Relaxed point defects in Cs2PdS (Cmcm)

Each is one defect in a periodic cell, named by the atoms that it adds and removes. Nearby atoms may have rearranged, and its site needn't be the most stable one. Unless it was free, the lattice is the bulk crystal's, which may come from another functional.

Pd in place of one Cs atom (Cs23Pd13S12, charge -1), loosely relaxed in r2SCAN:
48
Lattice="10.4489 0 0 0 0 12.5438 5.2245 -11.4506 0" pbc="T T T"
Pd 10.313 -7.696 0.066
Pd 5.367 -3.927 0.059
Cs 2.043 -2.812 1.545
Cs 8.687 -10.503 1.561
Cs 12.292 -10.2 1.57
S 5.293 -9.987 1.567
Cs 4.177 -6.665 1.56
S 9.758 -5.984 1.589
Pd 7.377 -5.34 1.58
Cs 8.816 -2.487 1.571
S 5.39 -2.062 1.564
Pd 10.327 -7.712 3.097
Pd 5.373 -3.928 3.068
Pd 0.137 -0.097 3.342
Cs 7.133 -8.368 4.144
Cs 12.108 -5.157 4.534
S 10.487 -9.515 4.677
Cs 8.447 -4.891 4.667
Cs 7.087 -1.164 4.696
Cs 13.934 -8.866 4.764
S 5.062 -5.546 4.806
Cs 3.396 -1.132 4.774
S 10.512 -1.928 4.876
Pd 10.409 -7.678 6.207
Pd 5.129 -3.751 6.324
Pd 10.44 -0.028 6.345
Cs 12.145 -10.299 7.841
Cs 8.439 -10.196 7.809
S 5.094 -9.633 7.848
Cs 6.966 -6.562 7.837
Cs 3.32 -6.497 7.832
S 10.366 -5.943 7.833
Cs 1.835 -2.83 7.831
Cs 8.616 -2.732 7.845
S 5.229 -1.888 7.829
Pd 5.138 -3.748 9.337
Pd 10.437 -0.03 9.348
Pd 10.388 -7.682 9.461
S 10.509 -1.936 10.814
Cs 13.929 -8.862 10.918
S 5.064 -5.539 10.861
Cs 3.393 -1.116 10.871
S 10.485 -9.493 11.019
Cs 8.441 -4.898 11.035
Cs 7.084 -1.161 10.988
Cs 12.102 -5.168 11.109
Cs 7.129 -8.395 11.494
Pd 0.133 -0.097 12.337

Pd in place of one Cs atom (Cs23Pd13S12, charge -3), loosely relaxed in r2SCAN:
48
Lattice="10.4489 0 0 0 0 12.5438 5.2245 -11.4506 0" pbc="T T T"
Cs 9.048 -10.233 1.548
Cs 12.732 -10.255 1.568
S 5.579 -9.999 1.582
S 11.776 -6.746 1.566
Cs 4.861 -6.409 1.569
Pd 9.289 -6.285 1.564
Cs 8.029 -3.057 1.565
Cs 1.353 -2.763 1.57
S 4.772 -2.159 1.566
Pd 10.421 -0.091 3.325
Pd 10.972 -7.988 3.433
Pd 4.958 -3.651 3.426
Cs 7.31 -8.246 4.01
Cs 12.257 -5.055 4.494
Cs 14.081 -8.725 4.731
Cs 8.557 -4.948 4.676
Cs 6.853 -1.059 4.65
Cs 3.098 -1.013 4.691
S 10.185 -1.903 4.858
S 10.305 -9.578 5.022
S 5.167 -5.525 4.972
Pd 10.338 -7.589 6.346
Pd 5.036 -3.631 6.369
Pd 10.229 -0.026 6.353
Cs 12.087 -10.275 7.836
Cs 8.32 -10.22 7.821
Cs 6.928 -6.613 7.84
Cs 3.223 -6.42 7.835
S 10.311 -5.732 7.835
Cs 1.593 -2.72 7.837
S 4.951 -1.752 7.839
S 4.996 -9.623 7.867
Cs 8.317 -2.718 7.854
Pd 10.326 -7.591 9.323
Pd 5.019 -3.633 9.307
Pd 10.217 -0.032 9.367
S 10.271 -9.574 10.654
S 5.125 -5.525 10.708
Cs 14.017 -8.723 10.948
S 10.156 -1.909 10.863
Cs 8.516 -4.964 11.01
Cs 6.82 -1.06 11.031
Cs 3.071 -1.018 10.967
Cs 12.215 -5.052 11.181
Cs 7.253 -8.29 11.621
Pd 10.938 -7.978 12.244
Pd 4.935 -3.65 12.251
Pd 10.411 -0.084 12.381

Pd in place of one Cs atom (Cs23Pd13S12, charge -2, atomic moments summing to 0.4 μB), loosely relaxed in r2SCAN:
48
Lattice="10.4489 0 0 0 0 12.5438 5.2245 -11.4506 0" pbc="T T T"
Cs 12.609 -10.322 1.572
Cs 8.945 -10.225 1.557
S 5.465 -9.964 1.573
Cs 4.7 -6.456 1.568
S 11.526 -6.538 1.568
Pd 9.229 -6.335 1.567
Cs 8.156 -3.026 1.566
Cs 1.522 -2.736 1.564
S 4.912 -2.096 1.568
Pd 10.399 -0.098 3.292
Pd 10.874 -7.882 3.39
Pd 5.032 -3.669 3.376
Cs 7.217 -8.389 4.173
Cs 12.256 -5.004 4.566
Cs 8.543 -4.984 4.691
Cs 6.858 -1.09 4.699
Cs 3.141 -1.031 4.698
Cs 13.953 -8.758 4.75
S 10.217 -1.899 4.83
S 5.154 -5.529 4.932
S 10.348 -9.563 4.96
Pd 15.504 -11.449 6.312
Pd 10.356 -7.593 6.331
Pd 5.052 -3.665 6.37
Cs 12.109 -10.295 7.839
Cs 8.387 -10.237 7.831
S 5.053 -9.628 7.849
Cs 6.911 -6.579 7.839
Cs 3.237 -6.436 7.84
S 10.315 -5.747 7.834
Cs 1.621 -2.691 7.836
Cs 8.369 -2.696 7.843
S 4.999 -1.791 7.839
Pd 10.347 -7.588 9.342
Pd 5.049 -3.661 9.308
Pd 15.495 -11.447 9.386
S 10.326 -9.555 10.714
S 5.137 -5.525 10.748
Cs 13.935 -8.758 10.938
S 10.203 -1.9 10.866
Cs 8.525 -4.988 10.992
Cs 6.842 -1.083 10.988
Cs 3.128 -1.031 10.974
Cs 12.241 -5.008 11.113
Cs 7.194 -8.398 11.496
Pd 10.866 -7.881 12.289
Pd 5.018 -3.666 12.302
Pd 10.393 -0.098 12.402

Pd in place of one S atom (Cs24Pd13S11, charge -2), relaxed in r2SCAN:
48
Lattice="10.4489 0 0 0 0 12.5438 5.2245 -11.4506 0" pbc="T T T"
Pd 10.359 -0.318 0.096
Cs 8.51 -10.253 1.535
Pd 5.254 -9.456 1.528
Cs 8.566 -2.774 1.538
Cs 1.784 -2.71 1.546
Cs 12.236 -10.212 1.557
Cs 3.447 -6.31 1.554
Cs 7.017 -6.251 1.557
S 10.468 -5.858 1.561
S 5.184 -2.078 1.598
Pd 10.362 -0.333 2.923
Pd 10.46 -7.614 3.162
Pd 5.207 -3.749 3.311
Cs 13.961 -8.896 4.535
Cs 7.055 -8.763 4.603
Cs 7.091 -1.085 4.643
S 10.46 -9.438 4.705
Cs 12.294 -4.982 4.705
Cs 8.632 -4.935 4.691
Cs 3.368 -1.093 4.66
S 5.232 -5.595 4.848
S 10.461 -1.84 4.87
Pd 10.444 -7.616 6.245
Pd 5.224 -3.744 6.343
Pd 0.023 -0.009 6.391
Cs 8.602 -10.27 7.835
Cs 12.301 -10.245 7.825
Cs 3.389 -6.573 7.845
Cs 7.048 -6.513 7.838
S 10.444 -5.836 7.83
Cs 1.859 -2.709 7.827
Cs 8.608 -2.671 7.833
S 5.233 -1.854 7.815
S 5.235 -9.615 7.91
Pd 5.222 -3.726 9.316
Pd 10.444 -7.625 9.412
Pd 0.024 -0.041 9.402
S 5.22 -5.54 10.848
S 10.469 -1.974 10.8
Cs 12.277 -5.008 10.948
S 10.451 -9.444 10.957
Cs 7.026 -8.75 11.039
Cs 8.615 -4.966 10.95
Cs 3.37 -1.115 10.986
Cs 7.107 -1.084 11.002
Cs 13.953 -8.849 11.12
Pd 5.196 -3.714 12.402
Pd 10.449 -7.616 12.501

Pd in place of one S atom (Cs24Pd13S11, charge -4), relaxed in r2SCAN:
48
Lattice="10.4489 0 0 0 0 12.5438 5.2245 -11.4506 0" pbc="T T T"
Cs 8.487 -10.234 1.533
Cs 12.314 -10.193 1.546
Pd 5.226 -9.529 1.538
Cs 7.006 -6.333 1.523
Cs 1.722 -2.653 1.521
S 10.467 -5.838 1.58
Cs 8.552 -2.695 1.573
S 5.139 -2.058 1.575
Cs 3.45 -6.288 1.661
Pd 10.463 -7.633 3.159
Pd 10.385 -0.245 3.182
Pd 5.189 -3.722 3.286
Cs 13.973 -8.881 4.603
S 10.471 -9.461 4.703
Cs 7.03 -8.804 4.661
Cs 8.583 -4.979 4.667
Cs 3.316 -1.096 4.709
Cs 7.075 -1.087 4.671
S 5.205 -5.573 4.824
Cs 12.226 -5.023 4.779
S 10.435 -2.015 4.9
Pd 10.454 -7.655 6.271
Pd 0.051 -0.082 6.33
Pd 5.252 -3.743 6.353
Cs 8.684 -10.257 7.841
Cs 12.357 -10.269 7.841
Cs 3.501 -6.57 7.824
Cs 8.66 -2.653 7.847
S 5.234 -1.848 7.832
S 5.279 -9.682 7.854
Cs 7.13 -6.474 7.857
S 10.525 -5.873 7.859
Cs 1.877 -2.776 7.853
Pd 5.263 -3.738 9.323
Pd 10.489 -7.657 9.44
Pd 10.476 -0.075 9.407
S 10.477 -2.065 10.79
S 5.262 -5.554 10.854
Cs 12.328 -5.046 10.938
S 10.361 -9.465 11.011
Cs 6.937 -8.769 10.974
Cs 8.646 -4.969 11
Cs 3.319 -1.065 10.974
Cs 7.07 -1.116 10.996
Cs 13.846 -8.761 11.065
Pd 5.179 -3.723 12.402
Pd 10.302 -0.206 12.429
Pd 10.418 -7.613 12.532

Pd in place of one S atom (Cs24Pd13S11, charge -1, atomic moments summing to 0.4 μB), relaxed in r2SCAN:
48
Lattice="10.4489 0 0 0 0 12.5438 5.2245 -11.4506 0" pbc="T T T"
Pd 10.412 -0.224 0.094
Cs 8.551 -10.275 1.548
Pd 5.223 -9.422 1.546
Cs 1.808 -2.708 1.546
Cs 8.592 -2.718 1.542
Cs 12.239 -10.267 1.552
Cs 3.415 -6.349 1.554
Cs 7.047 -6.298 1.551
S 10.459 -5.837 1.565
S 5.201 -2.076 1.58
Pd 10.407 -0.261 2.949
Pd 10.452 -7.622 3.143
Pd 5.213 -3.777 3.261
Cs 13.916 -8.858 4.597
Cs 7.041 -8.785 4.636
S 10.452 -9.444 4.69
Cs 12.29 -4.967 4.708
Cs 8.632 -4.949 4.713
Cs 3.372 -1.118 4.668
Cs 7.066 -1.118 4.663
S 5.23 -5.608 4.806
S 10.445 -1.808 4.827
Pd 10.451 -7.624 6.236
Pd 5.226 -3.764 6.321
Pd 5.244 -11.449 6.372
Cs 8.628 -10.275 7.834
Cs 12.295 -10.256 7.826
Cs 3.392 -6.536 7.833
Cs 7.057 -6.502 7.834
S 10.455 -5.843 7.825
Cs 1.846 -2.684 7.829
Cs 8.614 -2.667 7.832
S 5.233 -1.897 7.819
S 5.246 -9.616 7.901
Pd 5.222 -3.754 9.333
Pd 10.453 -7.63 9.413
Pd 0.011 -0.02 9.42
S 5.222 -5.574 10.87
Cs 8.623 -4.979 10.938
Cs 12.284 -4.989 10.944
S 10.444 -1.908 10.868
S 10.441 -9.439 10.972
Cs 7.025 -8.775 11.022
Cs 3.369 -1.128 10.979
Cs 7.072 -1.112 10.981
Cs 13.895 -8.824 11.059
Pd 5.21 -3.748 12.42
Pd 10.448 -7.62 12.525

S in place of one Cs atom (Cs23Pd12S13, charge -3), relaxed in r2SCAN:
48
Lattice="10.4489 0 0 0 0 12.5438 5.2245 -11.4506 0" pbc="T T T"
Pd 10.845 -7.712 0.012
Cs 12.193 -10.46 1.574
S 5.066 -10.152 1.57
Cs 8.592 -9.985 1.566
S 7.518 -6.917 1.566
Cs 4.355 -6.385 1.566
S 11.259 -5.942 1.57
Cs 8.503 -2.822 1.559
Cs 1.825 -2.69 1.571
S 5.17 -2.097 1.569
Pd 10.844 -7.711 3.132
Pd 10.315 -0.215 3.346
Pd 5.144 -3.635 3.409
Cs 8.522 -5.305 4.193
Cs 6.958 -8.622 4.439
Cs 13.776 -8.706 4.559
S 10.396 -9.483 4.704
Cs 12.226 -4.949 4.7
Cs 3.289 -1.014 4.67
Cs 7.027 -1.139 4.796
S 10.373 -1.963 4.94
S 5.131 -5.488 4.99
Pd 10.413 -7.632 6.208
Pd 5.117 -3.611 6.391
Pd 10.347 -0.011 6.357
Cs 8.505 -10.171 7.84
Cs 12.212 -10.19 7.836
S 5.136 -9.584 7.838
Cs 3.371 -6.494 7.843
Cs 7.036 -6.449 7.835
S 10.435 -5.91 7.839
Cs 8.544 -2.899 7.841
Cs 1.82 -2.69 7.84
S 5.159 -1.7 7.838
Pd 5.127 -3.609 9.288
Pd 10.341 -0.008 9.323
Pd 10.41 -7.634 9.465
S 5.132 -5.483 10.693
S 10.371 -1.959 10.743
Cs 7.025 -1.13 10.883
S 10.388 -9.477 10.979
Cs 12.226 -4.948 10.985
Cs 3.286 -1.015 11.012
Cs 13.764 -8.706 11.127
Cs 6.944 -8.628 11.242
Cs 8.524 -5.315 11.484
Pd 5.142 -3.632 12.27
Pd 10.317 -0.211 12.335

S in place of one Pd atom (Cs24Pd11S13, charge -2), relaxed in r2SCAN:
48
Lattice="10.4489 0 0 0 0 12.5438 5.2245 -11.4506 0" pbc="T T T"
Pd 10.468 -7.609 0.03
Cs 9.255 -1.932 1.15
Cs 3.209 -6.463 1.466
Cs 12.005 -10.207 1.606
Cs 6.81 -6.442 1.621
S 10.266 -5.819 1.597
Cs 2.246 -2.66 1.568
S 5.608 -2.179 1.617
Cs 8.309 -10.024 1.929
S 4.827 -9.168 2.259
Pd 10.339 -7.583 3.217
Pd 5.278 -3.829 3.295
Pd 15.546 -11.194 3.464
Cs 8.523 -4.795 4.442
Cs 12.181 -5.01 4.636
S 10.545 -1.805 4.642
Cs 7.163 -1.054 4.581
S 10.363 -9.512 4.718
Cs 3.475 -1.151 4.753
Cs 6.902 -8.606 4.944
S 5.097 -5.613 4.858
Cs 13.666 -8.636 4.977
Pd 10.352 -7.648 6.184
Pd 0.057 -0.004 6.291
Pd 5.13 -3.814 6.353
Cs 1.71 -2.84 7.613
Cs 8.491 -2.815 7.564
S 10.373 -5.84 7.664
Cs 8.699 -10.325 7.816
S 5.192 -1.953 7.827
S 5.326 -9.651 7.924
Cs 7.01 -6.423 7.893
Cs 12.394 -10.396 7.961
Cs 3.342 -6.644 8.079
Pd 10.336 -0.266 9.125
Pd 10.512 -7.624 9.228
Pd 5.15 -3.896 9.322
S 10.091 -2.322 10.295
Cs 3.139 -1.488 10.641
S 10.831 -9.275 10.907
Cs 7.476 -8.75 10.949
Cs 12.049 -5.056 10.917
Cs 6.822 -1.26 10.917
S 5.056 -5.652 10.951
Cs 8.439 -4.985 11.119
Cs 14.449 -9.393 11.354
S 6.438 -11.408 12.474
Pd 5.241 -3.867 12.521
